Relaxed structures: Cmc21 Gd3GaO6(110) on Cmc21 Si2N2O(110)

2 cells of Gd3GaO6(110) on 3 of Si2N2O(110), with [001] along [1-10]; the film is strained by +1.9% and −4.2% in the plane and +1.0% along its normal. The learned potential PET-MAD placed the film on the substrate, for up to three pairs of terminations. DFT then relaxed up to 6 Å on each side of the interface, with the rest of the substrate held and the rest of the film rigid, and the same atoms of each slab alone.

The strained slab of Cmc21 Gd3GaO6(110) alone (12 Ga, 36 Gd and 72 O atoms), relaxed in r2SCAN+rVV10:
120
Lattice="0 5.2174 0 -14.5465 0 0 0 0 33.6" pbc="T T F"
O -7.855 1.692 6.759
O -0.582 1.692 6.759
O -11.038 1.53 6.973
O -3.765 1.53 6.973
Gd -13.024 2.378 6.977
Gd -5.751 2.378 6.977
Ga -9.456 2.32 7.465
Ga -2.183 2.32 7.465
O -9.606 4.091 7.807
O -2.333 4.091 7.807
O -13.015 3.987 8.328
O -5.742 3.987 8.328
Gd -7.741 5.183 8.416
Gd -0.468 5.183 8.416
O -13.21 1.326 8.824
O -5.936 1.326 8.824
Gd -11.22 0.158 8.96
Gd -3.947 0.158 8.96
O -9.268 1.449 9.188
O -1.994 1.449 9.188
O -7.874 4.069 10.354
O -0.601 4.069 10.354
Gd -13.088 2.801 10.489
Gd -5.815 2.801 10.489
O -11.15 3.973 10.738
O -3.877 3.973 10.738
O -11.434 1.363 11.005
O -4.161 1.363 11.005
Gd -9.519 2.534 11.159
Gd -2.246 2.534 11.159
O -7.436 1.56 11.751
O -0.163 1.56 11.751
Ga -7.628 4.987 11.939
Ga -0.354 4.987 11.939
O -13.392 4.076 12.529
O -6.119 4.076 12.529
Gd -11.394 5.15 12.673
Gd -4.121 5.15 12.673
O -8.953 4.211 12.984
O -1.68 4.211 12.984
O -9.756 1.598 13.566
O -2.483 1.598 13.566
Gd -7.293 2.572 13.881
Gd -0.02 2.572 13.881
O -12.592 1.475 14.03
O -5.319 1.475 14.03
Ga -11.077 2.372 14.645
Ga -3.804 2.372 14.645
O -11.22 4.186 14.792
O -3.947 4.186 14.792
Gd -9.188 5.178 15.37
Gd -1.914 5.178 15.37
O -14.543 3.978 15.559
O -7.27 3.978 15.559
O -7.58 1.369 15.788
O -0.306 1.369 15.788
Gd -12.886 0.18 16.073
Gd -5.612 0.18 16.073
O -10.833 1.451 16.246
O -3.56 1.451 16.246
O -9.505 4.074 17.342
O -2.232 4.074 17.342
Gd -7.429 2.804 17.521
Gd -0.156 2.804 17.521
O -12.725 3.978 17.807
O -5.452 3.978 17.807
O -13.052 1.368 18.038
O -5.778 1.368 18.038
Gd -11.12 2.53 18.224
Gd -3.847 2.53 18.224
O -9.042 1.562 18.796
O -1.769 1.562 18.796
Ga -9.247 4.981 18.942
Ga -1.974 4.981 18.942
O -7.734 4.076 19.563
O -0.46 4.076 19.563
Gd -13.009 5.15 19.707
Gd -5.736 5.15 19.707
O -10.568 4.211 20.018
O -3.295 4.211 20.018
O -11.371 1.598 20.6
O -4.098 1.598 20.6
Gd -8.908 2.572 20.916
Gd -1.635 2.572 20.916
O -14.207 1.475 21.064
O -6.934 1.475 21.064
Ga -12.692 2.372 21.68
Ga -5.419 2.372 21.68
O -12.855 4.175 21.808
O -5.582 4.175 21.808
Gd -10.791 5.157 22.413
Gd -3.518 5.157 22.413
O -8.887 3.992 22.532
O -1.614 3.992 22.532
O -9.177 1.377 22.829
O -1.904 1.377 22.829
Gd -14.517 0.193 23.043
Gd -7.244 0.193 23.043
O -12.458 1.413 23.227
O -5.185 1.413 23.227
O -11.031 4.028 24.334
O -3.758 4.028 24.334
Gd -9.091 2.764 24.581
Gd -1.818 2.764 24.581
O -14.365 3.929 24.654
O -7.091 3.929 24.654
Gd -12.575 2.59 25.101
Gd -5.301 2.59 25.101
O -7.303 1.395 25.228
O -0.03 1.395 25.228
O -10.738 1.497 25.706
O -3.465 1.497 25.706
Ga -10.861 4.936 26.043
Ga -3.587 4.936 26.043
O -9.253 4.169 26.509
O -1.98 4.169 26.509
Gd -14.545 4.967 26.49
Gd -7.271 4.967 26.49
O -12.466 4.302 26.738
O -5.193 4.302 26.738
